Relaxed structures from a DFT study of interstitial Co in HfO2 (P21/c)

They can include metastable forms, forms that only their symmetry keeps from distorting, and reference structures, such as a clean host or a free molecule. Many lattices were held, and may come from another functional. Learned potentials proposed many of the starting structures, and made any amorphous part.

A supercell with the defect (1 Co, 48 Hf and 96 O atoms, charge +1), relaxed in HSE06:
145
Lattice="-4.2489 10.3633 -5.2169 4.2489 10.3633 5.2169 11.0918 -5.1816 -5.2374" pbc="T T T"
Hf 7.744 5.397 -8.934
O 6.179 6.519 -7.966
O 6.653 3.85 -7.745
O 6.655 9.033 -7.744
O 8.478 0.864 -7.05
O 3.368 6.048 -7.034
O 8.48 6.054 -7.042
O 8.475 11.232 -7.047
Hf 5.094 4.975 -6.767
Hf 5.083 10.149 -6.763
Hf 7.289 2.368 -6.33
Hf 2.194 7.552 -6.308
Hf 7.307 7.563 -6.328
O 9.017 -1.724 -6.036
O 8.993 3.45 -6.047
O 3.935 3.475 -6.022
O -1.206 8.642 -6.023
O 3.913 8.639 -6.039
O 9.025 8.646 -6.041
O 10.849 -3.926 -5.367
O 5.741 6.441 -5.355
O 5.746 11.624 -5.353
O 10.854 11.617 -5.357
O 10.847 1.238 -5.349
O 5.725 1.253 -5.342
O 0.623 6.444 -5.328
O 10.813 6.445 -5.31
O 0.621 11.61 -5.318
O 6.231 3.929 -5.119
O 1.108 9.108 -5.093
O 6.227 9.114 -5.145
O 8.063 12.1 -4.45
O 8.021 1.705 -4.44
O 2.94 6.906 -4.425
O 8.028 6.918 -4.421
O -2.178 12.085 -4.418
O 2.923 12.076 -4.381
Hf 9.762 -2.371 -4.153
Hf 4.667 7.975 -4.169
Hf 9.778 13.182 -4.167
Hf 4.667 2.813 -4.131
Hf 9.716 2.781 -4.147
Hf -0.469 7.984 -4.134
Hf 9.744 8 -4.147
Hf -0.461 13.166 -4.134
Hf 4.649 13.168 -4.141
Hf 6.862 0.207 -3.694
Hf 11.988 0.214 -3.718
Hf 1.767 5.409 -3.694
Hf 6.872 5.393 -3.709
Hf 1.766 10.548 -3.685
Hf 6.91 10.586 -3.75
Hf 11.987 10.578 -3.71
Hf 6.873 15.759 -3.699
Hf 11.807 5.377 -3.629
O 8.589 -0.867 -3.426
O 3.478 4.318 -3.411
O 8.59 4.315 -3.415
O -1.628 9.499 -3.407
O 3.516 9.496 -3.42
O 8.613 9.523 -3.443
O 3.481 14.676 -3.414
O 8.593 14.673 -3.436
O 5.339 11.69 -2.761
O 5.303 1.331 -2.717
O 10.422 1.339 -2.742
O 0.188 6.516 -2.717
O 5.303 6.51 -2.734
O 10.342 6.547 -2.692
O 0.227 11.696 -2.692
O 10.418 11.706 -2.746
O 5.302 16.875 -2.717
O 5.863 8.997 -2.553
O 5.778 -1.338 -2.495
O 0.676 3.848 -2.507
O 5.787 3.839 -2.498
O 10.867 3.854 -2.484
O 0.674 9.029 -2.477
O 10.902 9.035 -2.51
O 0.668 14.21 -2.495
O 5.784 14.206 -2.502
O 2.493 0.865 -1.817
O 7.612 0.872 -1.809
O 7.592 6.021 -1.801
O 12.689 6.049 -1.825
O 2.504 6.075 -1.804
O 7.614 11.229 -1.83
O 2.495 16.409 -1.805
O 2.539 11.194 -1.734
Hf 4.399 10.167 -1.616
Hf 4.212 -0.216 -1.527
Hf -0.903 4.953 -1.529
Hf 4.218 4.967 -1.534
Hf 9.295 4.959 -1.495
Hf -0.915 10.137 -1.508
Hf 9.333 10.151 -1.536
Hf -0.903 15.336 -1.53
Hf 4.217 15.33 -1.527
Hf 1.334 2.379 -1.089
Hf 6.427 2.363 -1.077
Hf 11.557 2.376 -1.104
Hf 1.295 7.544 -1.078
Hf 6.462 7.544 -1.097
Hf 11.538 7.57 -1.076
Hf 1.291 12.766 -1.076
Hf 6.489 12.763 -1.097
Hf 1.326 17.924 -1.09
O 13.283 3.469 -0.865
O 8.143 3.445 -0.794
O 3.05 3.459 -0.805
O 8.176 8.627 -0.824
O 3.03 8.69 -0.81
O 3.039 13.804 -0.81
O 9.978 6.43 -0.1
O 4.866 6.451 -0.117
O 4.96 11.65 -0.149
Co 2.558 10.363 -0.004
O 0.242 3.919 0.105
O 5.351 3.928 0.112
O 10.46 3.921 0.109
O 0.152 9.076 0.141
O 5.392 9.101 0.066
O 10.464 9.104 0.11
O 0.248 14.275 0.111
O 5.358 14.305 0.105
O 0.244 19.479 0.093
O 2.074 6.923 0.803
O 7.181 6.898 0.798
O 12.292 6.905 0.794
O 2.085 12.035 0.802
O 7.211 12.095 0.802
O 2.064 17.267 0.798
Hf 3.823 7.96 1.069
Hf 8.898 7.982 1.084
Hf 3.818 13.183 1.071
Hf 6.017 5.39 1.524
Hf 6.028 10.589 1.502
O 2.577 9.534 1.727
O 2.618 4.317 1.798
O 7.725 9.491 1.797
O 2.608 14.65 1.797
O 4.445 6.516 2.488
O 4.44 11.699 2.471
O 4.888 9.031 2.686
Hf 3.348 10.179 3.678
